Relaxed surfaces of Hf2Zr2C3 (C2/c)

Miller indices refer to the conventional cell with roughly a = 6.6 Å, b = 13.2 Å, c = 5.7 Å, beta = 125.2°. A slab's termination, or an adsorbate's site, needn't be the most stable one. Unless it was free, the lattice is the bulk crystal's, which may come from another functional.

A (24-1) slab with CHf2Zr2 beyond the crystal's formula (C28Hf20Zr20), relaxed in r2SCAN:
68
Lattice="9.3368 0 0 4.6781 9.3661 0 0 0 24.529" pbc="T T F"
C 5.858 2.374 7.574
C 10.476 2.394 7.601
C 3.502 4.688 7.564
C 5.84 6.982 7.552
C 8.169 9.355 7.593
Zr 1.244 0.05 7.693
Zr 5.726 0.13 7.68
Hf 3.51 2.358 7.741
Hf 5.729 4.648 7.669
Hf 10.603 4.582 7.674
Zr 3.615 6.927 7.662
Zr 8.037 7.103 7.658
Hf 8.148 2.388 7.751
C 1.16 0.018 9.923
C 5.821 0.032 9.913
Hf 1.181 2.347 9.892
C 3.491 2.342 9.94
C 8.153 2.374 9.919
Zr 3.437 4.669 9.924
C 10.501 4.691 9.892
C 12.855 7.045 9.904
Hf 8.182 0.032 9.991
Hf 3.481 0.098 9.966
Hf 5.812 2.296 9.962
Zr 8.258 4.652 9.96
Zr 5.775 7.099 9.96
Zr 10.607 7.055 9.966
Hf 5.828 0.006 12.163
Zr 8.082 2.348 12.182
Zr 10.428 4.791 12.249
C 10.504 7.056 12.244
C 3.496 0.019 12.285
C 8.16 0.009 12.254
Zr 3.573 2.285 12.279
C 5.834 2.346 12.273
Zr 5.918 4.727 12.347
C 8.166 4.73 12.256
C 5.841 7.066 12.275
Hf 12.842 7.137 12.271
Hf 5.837 9.305 12.258
Hf 8.173 7.069 12.366
Hf 5.818 7.044 14.538
C 1.146 0.03 14.625
Zr 3.393 0.021 14.563
Zr 1.226 2.406 14.605
C 3.499 2.385 14.637
Zr 5.742 2.424 14.569
Hf 3.482 4.728 14.637
C 5.847 4.702 14.61
C 10.51 4.733 14.589
Hf 8.188 4.779 14.567
C 8.18 7.044 14.616
Hf 10.52 6.978 14.563
C 12.84 7.057 14.606
Zr 12.904 9.342 14.569
Hf 5.852 4.688 16.777
Hf 10.49 4.717 16.788
Zr 8.274 6.945 16.849
Zr 12.756 7.025 16.836
Zr 1.048 0.148 16.867
Hf 8.271 2.427 16.86
Hf 3.398 2.493 16.855
C 3.524 4.682 16.927
C 10.51 7.087 16.936
Zr 10.642 9.338 16.871
C 8.16 0.093 16.977
C 10.498 2.387 16.965
C 8.143 4.702 16.955

A (24-1) slab with C2Hf4Zr4 beyond the crystal's formula (C26Hf20Zr20), relaxed in r2SCAN:
66
Lattice="9.3368 0 0 4.6781 9.3661 0 0 0 24.529" pbc="T T F"
C 5.829 7.004 7.539
C 10.489 2.394 7.614
C 3.516 4.68 7.577
C 8.173 9.365 7.597
Zr 1.244 0.014 7.713
Zr 5.71 0.03 7.722
Hf 3.421 2.359 7.742
Hf 8.275 2.41 7.744
Hf 10.607 4.62 7.706
Zr 3.601 6.946 7.676
Zr 8.046 7.095 7.689
Hf 5.75 4.786 7.752
C 1.167 0.019 9.94
C 5.816 0.023 9.916
C 3.495 2.347 9.943
Hf 1.18 2.351 9.928
C 8.159 2.361 9.909
Zr 8.242 4.642 9.947
Zr 3.444 4.672 9.924
C 10.507 4.7 9.911
C 12.847 7.057 9.925
Hf 8.181 0.035 9.983
Hf 3.472 0.103 9.973
Hf 5.819 2.285 9.955
Zr 10.605 7.048 9.978
Zr 5.77 7.102 9.969
Hf 5.829 0.003 12.167
Zr 8.085 2.343 12.172
C 3.503 0.023 12.278
C 8.157 0.007 12.25
Zr 3.592 2.29 12.273
C 5.839 2.346 12.256
C 8.162 4.729 12.272
Zr 10.409 4.785 12.256
C 5.844 7.068 12.279
C 10.498 7.052 12.251
Hf 12.842 7.134 12.269
Hf 5.837 9.308 12.26
Zr 5.916 4.733 12.357
Hf 8.171 7.073 12.362
Hf 5.819 7.041 14.546
C 1.153 0.019 14.604
Zr 3.396 0.027 14.551
Zr 1.219 2.403 14.605
C 3.494 2.376 14.618
Zr 5.759 2.433 14.582
Hf 3.484 4.724 14.601
C 5.841 4.715 14.62
C 10.506 4.728 14.586
Hf 8.181 4.791 14.573
Hf 10.529 6.973 14.556
C 8.184 7.052 14.613
C 12.834 7.056 14.589
Zr 12.909 9.34 14.56
Hf 8.251 2.29 16.777
Hf 3.393 2.455 16.823
Hf 5.726 4.665 16.785
Hf 10.58 4.716 16.787
Zr 8.291 7.046 16.807
Zr 12.756 7.062 16.816
Zr 10.633 9.346 16.84
Zr 1.063 0.13 16.853
C 3.511 4.682 16.915
C 10.505 7.077 16.932
C 8.171 0.072 16.99
C 10.484 2.395 16.952

A (24-1) slab with Hf4Zr4 beyond the crystal's formula (C24Hf20Zr20), relaxed in r2SCAN:
64
Lattice="9.3368 0 0 4.6781 9.3661 0 0 0 24.529" pbc="T T F"
C 3.481 0.002 7.591
C 10.5 2.383 7.621
C 3.52 4.666 7.575
Zr 1.257 0.112 7.695
Hf 10.606 4.619 7.718
Zr 3.578 6.908 7.698
Zr 8.121 7.094 7.731
Zr 10.391 9.331 7.723
Hf 3.435 2.362 7.754
Hf 8.243 2.413 7.759
Hf 5.744 4.75 7.769
C 1.169 0.02 9.93
C 5.819 0.021 9.92
Hf 5.82 2.286 9.946
Hf 1.179 2.359 9.937
C 8.156 2.362 9.912
Zr 3.448 4.67 9.934
Zr 8.223 4.656 9.927
C 10.507 4.69 9.932
C 12.849 7.053 9.939
Hf 8.181 0.029 9.979
Hf 3.47 0.097 9.974
C 3.494 2.343 9.954
Zr 10.599 7.044 9.975
Zr 5.762 7.102 9.985
Hf 5.829 0.002 12.159
Zr 8.085 2.346 12.167
C 3.511 0.019 12.273
C 8.157 0.011 12.258
Zr 3.595 2.285 12.276
C 5.84 2.345 12.257
C 8.161 4.73 12.272
Zr 10.406 4.791 12.253
C 5.843 7.064 12.271
C 10.49 7.057 12.256
Hf 12.839 7.131 12.272
Hf 5.839 9.311 12.257
Zr 5.916 4.729 12.362
Hf 8.171 7.073 12.37
Hf 5.82 7.046 14.55
Zr 12.917 9.339 14.544
C 1.151 0.022 14.59
Zr 3.401 0.031 14.554
Zr 1.216 2.406 14.595
C 3.494 2.386 14.597
Zr 5.778 2.42 14.602
Hf 3.485 4.717 14.592
C 5.844 4.713 14.616
C 10.506 4.733 14.575
Hf 8.181 4.79 14.583
Hf 10.531 6.979 14.554
C 8.181 7.055 14.609
C 12.832 7.055 14.599
Zr 1.086 0.167 16.831
Hf 8.257 2.325 16.76
Hf 3.394 2.457 16.811
Hf 5.758 4.663 16.77
Hf 10.565 4.713 16.775
Zr 12.744 6.963 16.834
Zr 8.288 7.111 16.806
Zr 10.558 9.347 16.798
C 3.5 4.693 16.908
C 10.519 7.074 16.937
C 10.48 2.41 16.954

A (24-1) slab with Hf4Zr2 beyond the crystal's formula (C24Hf20Zr18), relaxed in r2SCAN:
62
Lattice="9.3368 0 0 4.6781 9.3661 0 0 0 24.529" pbc="T T F"
C 5.839 2.343 7.554
C 10.492 2.351 7.613
C 3.507 4.66 7.563
Zr 1.236 0.146 7.704
Zr 5.731 0.123 7.72
Hf 5.725 4.521 7.652
Hf 10.598 4.572 7.69
Zr 3.526 6.921 7.725
Hf 8.144 2.331 7.769
Hf 3.513 2.422 7.782
C 1.195 0 9.877
C 5.792 0.02 9.909
C 8.15 2.36 9.941
Hf 10.512 2.366 9.923
Zr 8.231 4.631 9.932
Zr 3.449 4.674 9.933
C 10.465 4.7 9.869
C 3.525 7.046 9.928
Hf 8.174 0.024 9.997
Hf 3.478 0.133 10.021
Hf 5.816 2.296 9.97
C 3.484 2.356 9.992
Zr 5.767 7.113 9.985
Zr 10.595 7.053 9.962
Hf 5.833 0.012 12.171
Zr 8.087 2.344 12.174
C 8.164 4.728 12.236
Zr 10.414 4.785 12.232
C 10.504 7.052 12.249
C 3.497 0.023 12.28
C 8.166 0.009 12.273
Zr 3.587 2.29 12.297
C 5.836 2.347 12.293
C 5.834 7.066 12.256
Hf 12.841 7.134 12.264
Hf 5.838 9.308 12.265
Zr 5.913 4.732 12.355
Hf 8.168 7.064 12.358
C 10.516 4.719 14.537
Hf 10.522 6.942 14.508
Hf 5.826 7.051 14.532
Zr 12.911 9.329 14.544
C 1.138 0.03 14.601
Zr 3.405 0.023 14.567
Zr 1.215 2.401 14.596
Zr 5.769 2.444 14.597
Hf 3.489 4.71 14.606
C 5.851 4.715 14.588
Hf 8.185 4.78 14.559
C 8.208 7.056 14.62
C 3.535 2.376 14.66
C 12.806 7.075 14.652
Hf 10.488 4.654 16.747
Zr 1.137 0.155 16.804
Hf 3.403 2.504 16.839
Hf 5.856 4.744 16.76
Zr 12.764 6.929 16.825
Zr 8.27 6.953 16.809
Hf 8.275 2.555 16.877
C 3.508 4.725 16.916
C 10.493 2.416 16.966
C 8.161 4.733 16.975

A (24-1) slab with CHf6Zr6 beyond the crystal's formula (C22Hf20Zr20), relaxed in r2SCAN:
62
Lattice="9.3368 0 0 4.6781 9.3661 0 0 0 24.529" pbc="T T F"
C 3.478 0.035 7.602
C 10.502 2.378 7.631
Zr 1.243 0.101 7.715
Hf 3.441 2.293 7.743
Zr 8.112 7.101 7.736
Zr 10.415 9.327 7.739
Hf 8.235 2.432 7.776
Hf 10.461 4.628 7.768
Hf 5.914 4.757 7.827
Zr 3.589 6.928 7.765
Zr 3.448 4.667 9.825
C 1.172 0.022 9.942
C 5.815 0.023 9.928
C 3.498 2.333 9.935
Hf 5.826 2.295 9.931
C 8.167 2.348 9.945
Hf 10.512 2.357 9.938
Zr 8.21 4.653 9.945
C 10.498 4.679 9.946
C 12.848 7.077 9.924
Hf 8.18 0.04 9.99
Hf 3.472 0.092 9.982
Zr 10.585 7.037 9.968
Zr 5.78 7.089 9.973
Hf 5.827 0.002 12.159
Zr 8.091 2.348 12.178
C 5.838 2.352 12.233
C 3.509 0.025 12.277
C 8.156 0.009 12.265
Zr 3.587 2.295 12.263
C 8.162 4.723 12.296
Zr 10.413 4.781 12.266
C 5.844 7.066 12.264
C 10.491 7.05 12.252
Hf 12.836 7.13 12.262
Hf 5.843 9.312 12.267
Zr 5.91 4.727 12.351
Hf 8.173 7.073 12.37
Hf 5.82 7.036 14.539
Hf 10.528 6.984 14.546
Zr 3.415 0.039 14.561
C 3.503 2.397 14.583
Zr 5.791 2.422 14.584
Hf 3.489 4.719 14.591
C 5.834 4.728 14.584
C 10.503 4.743 14.594
Hf 8.175 4.781 14.598
C 8.186 7.053 14.601
C 12.829 7.053 14.587
C 5.83 9.365 14.605
Zr 12.898 9.353 14.556
Zr 1.215 2.409 14.704
Hf 8.087 2.319 16.702
Zr 1.074 0.148 16.764
Hf 3.539 2.448 16.761
Hf 5.765 4.643 16.753
Hf 10.559 4.782 16.786
Zr 12.757 6.974 16.814
Zr 8.264 7.115 16.79
Zr 10.567 9.341 16.793
C 3.498 4.698 16.898
C 10.522 7.04 16.927
